Relaxed surfaces of C2Ta3In2 (P-3m1)

Miller indices refer to the conventional cell with roughly a = 3.2 Å, c = 25.2 Å. A slab's termination, or an adsorbate's site, needn't be the most stable one. Unless it was free, the lattice is the bulk crystal's, which may come from another functional.

A (0001) slab (4 C, 4 In and 6 Ta atoms), relaxed in r2SCAN with the first 8 atoms held:
14
Lattice="3.1622 0 0 -1.5811 2.7385 0 0 0 37.282" pbc="T T F"
Ta 0 1.826 12.251
In 1.581 0.913 14.647
In 1.581 0.913 17.466
Ta 0 0 19.874
C 0 1.826 21.047
Ta 1.581 0.913 22.319
C 0 0 23.649
Ta 0 1.826 24.979
In 0 1.826 7.368
Ta 1.581 0.913 9.857
C 0 0 11.055
C 1.581 0.913 26.249
Ta 0 0 27.418
In 0 1.826 29.928

A (0001) slab with CO added as an adsorbate (17 C, 16 In, 1 O and 24 Ta atoms), relaxed in r2SCAN with the first 32 atoms held:
58
Lattice="6.3244 0 0 -3.1622 5.4771 0 0 0 37.282" pbc="T T F"
In 0 1.826 6.102
In 3.162 1.826 6.102
In -1.581 4.564 6.102
In 1.581 4.564 6.102
Ta 0 0 8.612
Ta 3.162 0 8.612
Ta -1.581 2.739 8.612
Ta 1.581 2.739 8.612
C 1.581 0.913 9.781
C 4.743 0.913 9.781
C 0 3.651 9.781
C 3.162 3.651 9.781
Ta 0 1.826 11.053
Ta 3.162 1.826 11.053
Ta -1.581 4.564 11.053
Ta 1.581 4.564 11.053
C 0 0 12.383
C 3.162 0 12.383
C -1.581 2.739 12.383
C 1.581 2.739 12.383
Ta 1.581 0.913 13.713
Ta 4.743 0.913 13.713
Ta 0 3.651 13.713
Ta 3.162 3.651 13.713
C 0 1.826 14.985
C 3.162 1.826 14.985
C -1.581 4.564 14.985
C 1.581 4.564 14.985
Ta 0 0 16.158
Ta 3.162 0 16.158
Ta -1.581 2.739 16.158
Ta 1.581 2.739 16.158
In 1.581 0.912 18.564
In 4.743 0.912 18.564
In 0 3.651 18.564
In 3.162 3.651 18.564
In 1.585 0.908 21.385
In 4.745 0.908 21.386
In 0.003 3.647 21.386
In 3.165 3.645 21.386
Ta 0.003 1.819 23.777
Ta 3.165 1.82 23.779
Ta -1.579 4.559 23.777
Ta 1.585 4.559 23.78
C 1.584 2.733 24.971
C 4.746 2.732 24.969
C 0.003 5.472 24.971
C 3.165 5.472 24.971
Ta 1.583 0.908 26.168
Ta 4.747 0.907 26.173
Ta 0.001 3.645 26.168
Ta 3.167 3.645 26.171
In 1.581 4.55 28.641
In 0.001 1.826 28.653
In 3.164 1.817 28.656
In -1.577 4.563 28.652
C 0.621 4.676 32.401
O -0.225 4.073 32.839
